Relaxed surfaces of Ti2AlC (P63/mmc)

Miller indices refer to the conventional cell with roughly a = 3.1 Å, c = 13.7 Å. A slab's termination, or an adsorbate's site, needn't be the most stable one. Unless it was free, the lattice is the bulk crystal's, which may come from another functional.

A (0001) slab (2 Al, 2 C and 4 Ti atoms), relaxed in RPBE with the first 3 atoms held:
8
Lattice="3.0861 0 0 -1.543 2.6726 0 0 0 26.234" pbc="T T F"
C 0 0 10.811
Ti 1.543 0.891 11.961
Al 0 1.782 14.273
Al 1.543 0.891 7.387
Ti 0 1.782 9.646
Ti 1.543 0.891 16.568
C 0 0 17.746
Ti 0 1.782 18.865

A (0001) slab with H added as an adsorbate (6 Al, 6 C, 1 H and 12 Ti atoms), relaxed in RPBE with the first 15 atoms held:
25
Lattice="0 5.3453 0 -4.6291 2.6726 0 0 0 26.234" pbc="T T F"
Al -1.543 0.891 6.137
Al -3.086 3.564 6.137
Al 0 3.564 6.137
Ti -3.086 1.782 8.396
Ti 0 1.782 8.396
Ti -1.543 4.454 8.396
C 0 0 9.561
C -1.543 2.673 9.561
C -3.086 5.345 9.561
Ti -1.543 0.891 10.711
Ti -3.086 3.564 10.711
Ti 0 3.564 10.711
Al -3.086 1.782 13.023
Al 0 1.782 13.023
Al -1.543 4.454 13.023
Ti -1.54 0.889 15.301
Ti -3.082 3.561 15.325
Ti -4.626 6.234 15.325
C -4.624 2.67 16.49
C -1.539 2.672 16.49
C -3.083 5.343 16.49
Ti -3.042 1.756 17.607
Ti -0.037 1.756 17.607
Ti -1.539 4.499 17.607
H -1.539 0.889 18.633

A (0001) slab with H added as an adsorbate (6 Al, 6 C, 1 H and 12 Ti atoms), relaxed in RPBE with the first 15 atoms held:
25
Lattice="0 5.3453 0 -4.6291 2.6726 0 0 0 26.234" pbc="T T F"
Al -1.543 0.891 6.137
Al -3.086 3.564 6.137
Al 0 3.564 6.137
Ti -3.086 1.782 8.396
Ti 0 1.782 8.396
Ti -1.543 4.454 8.396
C 0 0 9.561
C -1.543 2.673 9.561
C -3.086 5.345 9.561
Ti -1.543 0.891 10.711
Ti -3.086 3.564 10.711
Ti 0 3.564 10.711
Al -3.086 1.782 13.023
Al 0 1.782 13.023
Al -1.543 4.454 13.023
Ti -1.569 0.906 15.324
Ti 0 3.533 15.324
Ti -3.06 3.579 15.324
C 0 0 16.38
C -1.543 2.673 16.541
C -3.086 5.345 16.541
Ti 0 1.706 17.618
Ti -3.151 1.819 17.618
Ti -1.478 4.492 17.618
H 0 0 18.797
